Relaxed structures: I4/m Ba2CaWO6(101) on Fm-3m HfO2(111)

2 cells of Ba2CaWO6(101) on 6 of HfO2(111), with [1-1-1] along [1-21]; the film is strained by +4.1% and +4.1% in the plane and −2.8% along its normal. The learned potential PET-MAD placed the film on the substrate, for up to three pairs of terminations. DFT then relaxed up to 6 Å on each side of the interface, with the rest of the substrate held and the rest of the film rigid, and the same atoms of each slab alone.

The interface (16 Ba, 8 Ca, 42 Hf, 132 O and 8 W atoms), relaxed in r2SCAN+rVV10:
206
Lattice="0 6.1702 0 -10.6871 0 0 0 0 53.76" pbc="T T F"
O -10.685 2.056 7.39
O -7.123 2.056 7.39
O -3.56 2.056 7.39
O -8.904 5.141 7.39
O -5.342 5.141 7.39
O -1.779 5.141 7.39
Hf -8.909 3.079 8.188
Hf -5.346 3.079 8.188
Hf -1.784 3.079 8.188
Hf -7.128 6.164 8.188
Hf -3.565 6.164 8.188
Hf -0.003 6.164 8.188
O -8.905 1.027 8.921
O -5.343 1.027 8.921
O -1.78 1.027 8.921
O -7.124 4.112 8.921
O -3.561 4.112 8.921
O 0.001 4.112 8.921
O -8.906 3.083 10.323
O -5.343 3.083 10.323
O -1.781 3.083 10.323
O -7.125 6.168 10.323
O -3.562 6.168 10.323
O 0 6.168 10.323
Hf -8.912 1.026 11.065
Hf -5.35 1.026 11.065
Hf -1.787 1.026 11.065
Hf -7.131 4.111 11.065
Hf -3.568 4.111 11.065
Hf -0.006 4.111 11.065
O -7.125 2.055 11.792
O -3.563 2.055 11.792
O 0 2.055 11.792
O -8.906 5.14 11.792
O -5.344 5.14 11.792
O -1.782 5.14 11.792
O -8.906 1.028 13.26
O -5.343 1.028 13.26
O -1.781 1.028 13.26
O -7.125 4.114 13.26
O -3.562 4.114 13.26
O 0 4.114 13.26
Hf -7.125 2.057 13.987
Hf -3.562 2.057 13.987
Hf 0 2.057 13.987
Hf -8.906 5.142 13.987
Hf -5.343 5.142 13.987
Hf -1.781 5.142 13.987
O -7.125 0 14.714
O -3.562 0 14.714
O 0 0 14.714
O -8.906 3.085 14.714
O -5.343 3.085 14.714
O -1.781 3.085 14.714
O -7.125 2.057 16.168
O -3.562 2.057 16.168
O 0 2.057 16.168
O -8.906 5.142 16.168
O -5.343 5.142 16.168
O -1.781 5.142 16.168
Hf -7.125 0 16.896
Hf -3.562 0 16.896
Hf 0 0 16.896
Hf -8.906 3.085 16.896
Hf -5.343 3.085 16.896
Hf -1.781 3.085 16.896
O -8.906 1.028 17.623
O -5.343 1.028 17.623
O -1.781 1.028 17.623
O -7.125 4.114 17.623
O -3.562 4.114 17.623
O 0 4.114 17.623
O -7.125 0 19.077
O -3.562 0 19.077
O 0 0 19.077
O -8.906 3.085 19.077
O -5.343 3.085 19.077
O -1.781 3.085 19.077
Hf -8.906 1.028 19.804
Hf -5.343 1.028 19.804
Hf -1.781 1.028 19.804
Hf -7.125 4.114 19.804
Hf -3.562 4.114 19.804
Hf 0 4.114 19.804
O -7.125 2.057 20.531
O -3.562 2.057 20.531
O 0 2.057 20.531
O -8.906 5.142 20.531
O -5.343 5.142 20.531
O -1.781 5.142 20.531
O -7.091 4.011 21.95
O -0.067 4.071 21.948
O -8.968 1.146 22.03
O -5.298 1.109 22.022
O -3.511 4.053 21.964
O -1.766 1.069 22.132
Hf -7.115 2.018 22.735
Hf -10.68 2.146 22.72
Hf -3.558 2.1 22.738
Hf -5.432 5.14 22.721
Hf -8.859 5.184 22.666
Hf -1.791 5.157 22.806
O -7.155 6.132 23.17
O -5.254 3.148 23.541
O -8.91 3.283 23.491
O -10.59 5.98 23.513
O -3.68 6.03 23.465
O -1.792 3.209 23.629
O -10.575 1.986 24.774
O -7.14 2.049 24.798
O -3.503 1.88 24.948
O -5.569 5.182 25.022
O -1.824 5.446 24.997
O -8.758 5.261 25.297
Hf -3.836 6.066 25.545
Hf -10.653 0.048 25.6
Hf -5.362 3.018 25.613
Hf -8.771 3.116 25.553
Hf -1.775 3.049 25.703
O -3.561 4.076 26.316
O -0.093 4.036 26.439
Hf -7.218 6.067 26.541
O -5.416 1.109 26.558
O -7.024 3.818 26.647
O -8.912 1.345 26.66
O -1.321 1.274 26.71
Ca -10.444 2.337 28.21
O -7.393 5.961 28.449
Ba -6.649 2.55 29.13
Ba -1.892 5.554 29.119
O -3.88 1.083 29.159
O -1.671 2.857 29.183
O -9.149 3.917 29.202
O -9.998 0.434 29.296
O -4.244 3.848 29.339
W -3.282 2.504 30.174
W -8.732 5.497 30.153
O -7.849 0.82 31.012
O -7.401 4.369 31.076
O -2.229 1.112 31.256
O -4.777 2.259 31.424
O -2.517 3.87 31.448
Ba -4.994 5.613 31.369
Ba -10.584 2.479 31.497
O -9.996 5.223 31.49
Ca -6.785 2.497 32.534
Ca -1.498 5.553 32.59
Ba -3.239 2.475 33.715
Ba -8.583 5.56 33.715
O -5.883 0.751 33.841
O -0.459 1.085 33.818
O -8.8 2.53 33.775
O -0.539 3.837 33.841
O -5.803 4.17 33.818
O -3.457 5.615 33.775
W -10.365 2.474 34.916
W -5.021 5.56 34.916
O -4.235 0.778 36.015
O -9.504 1.113 35.992
O -9.578 3.863 36.015
O -4.16 4.198 35.992
O -1.239 2.422 36.057
Ba -6.811 2.478 36.118
O -6.583 5.507 36.057
Ba -1.468 5.563 36.118
Ca -3.241 2.476 37.268
Ca -8.584 5.561 37.268
Ba -10.363 2.477 38.419
Ba -5.019 5.562 38.419
O -2.319 0.753 38.545
O -7.583 1.087 38.522
O -5.237 2.531 38.479
O -7.663 3.838 38.545
O -2.24 4.172 38.522
O -10.581 5.616 38.479
W -6.802 2.476 39.621
W -1.458 5.561 39.621
O -0.671 0.779 40.72
O -5.94 1.114 40.696
O -6.015 3.864 40.72
O -0.597 4.199 40.696
O -8.363 2.424 40.761
Ba -3.248 2.479 40.823
O -3.019 5.509 40.761
Ba -8.592 5.564 40.823
Ca -10.374 2.48 41.924
Ca -5.014 5.565 41.946
Ba -1.407 5.566 43.038
O -9.597 0.684 43.221
Ba -6.837 2.499 43.216
O -1.649 2.716 43.228
O -9.29 4.114 43.195
O -7.007 5.773 43.193
O -3.787 0.991 43.272
O -4.25 3.74 43.328
W -3.231 2.489 44.422
W -8.583 5.571 44.387
Ba -10.162 2.493 45.188
O -7.618 4.288 45.294
Ba -5.221 5.606 45.285
O -8.03 0.864 45.352
O -10.234 5.302 45.448
O -2.005 1.322 45.472
O -4.653 2.061 45.483
O -2.684 4.09 45.452
Ca -1.464 5.615 46.361

The strained slab of I4/m Ba2CaWO6(101) alone (16 Ba, 8 Ca, 48 O and 8 W atoms), relaxed in r2SCAN+rVV10:
80
Lattice="0 6.1702 0 -10.6871 0 0 0 0 32" pbc="T T F"
Ca -10.345 2.406 6.913
O -9.815 0.52 7.792
O -1.574 2.732 7.83
O -9.115 3.925 7.812
O -7.158 5.973 7.79
O -3.771 0.992 7.896
Ba -6.6 2.446 7.995
O -4.194 3.739 7.965
Ba -1.653 5.521 8.087
W -8.586 5.539 8.845
W -3.235 2.452 8.876
O -7.561 4.287 9.941
O -8.048 0.856 10.007
O -10.171 5.289 10.034
O -2.228 1.169 10.051
O -4.819 2.241 10.061
O -2.533 3.907 10.082
Ba -4.994 5.538 10.054
Ba -10.424 2.473 10.229
Ca -6.812 2.461 11.321
Ca -1.453 5.546 11.343
Ba -3.239 2.465 12.443
Ba -8.583 5.55 12.443
O -0.46 1.075 12.546
O -8.801 2.519 12.503
O -5.803 4.16 12.546
O -3.457 5.604 12.503
O -5.883 0.741 12.569
O -0.539 3.826 12.569
W -10.365 2.464 13.645
W -5.021 5.549 13.645
O -4.235 0.767 14.744
O -9.504 1.102 14.72
O -9.578 3.853 14.744
O -4.16 4.187 14.72
O -1.239 2.412 14.786
Ba -6.811 2.467 14.847
O -6.583 5.497 14.786
Ba -1.468 5.553 14.847
Ca -3.241 2.466 15.996
Ca -8.584 5.551 15.996
Ba -10.363 2.466 17.148
Ba -5.02 5.552 17.148
O -5.237 2.521 17.208
O -10.581 5.606 17.208
O -2.32 0.743 17.274
O -7.583 1.077 17.251
O -7.663 3.828 17.274
O -2.24 4.162 17.251
W -6.802 2.466 18.349
W -1.458 5.551 18.349
O -0.672 0.769 19.448
O -5.941 1.104 19.425
O -6.015 3.854 19.448
O -0.597 4.189 19.425
O -8.363 2.413 19.49
O -3.019 5.498 19.49
Ba -3.248 2.469 19.551
Ba -8.592 5.554 19.551
Ca -10.374 2.47 20.653
Ca -5.014 5.555 20.674
Ba -1.407 5.556 21.767
O -9.598 0.674 21.949
Ba -6.837 2.488 21.944
O -9.291 4.104 21.923
O -7.007 5.762 21.922
O -3.787 0.98 22
O -1.649 2.706 21.957
O -4.25 3.729 22.057
W -8.584 5.561 23.115
W -3.232 2.478 23.151
Ba -10.162 2.483 23.916
O -7.618 4.278 24.023
Ba -5.221 5.596 24.014
O -8.03 0.854 24.081
O -2.005 1.312 24.201
O -4.653 2.051 24.212
O -2.684 4.08 24.18
O -10.234 5.292 24.176
Ca -1.465 5.604 25.089
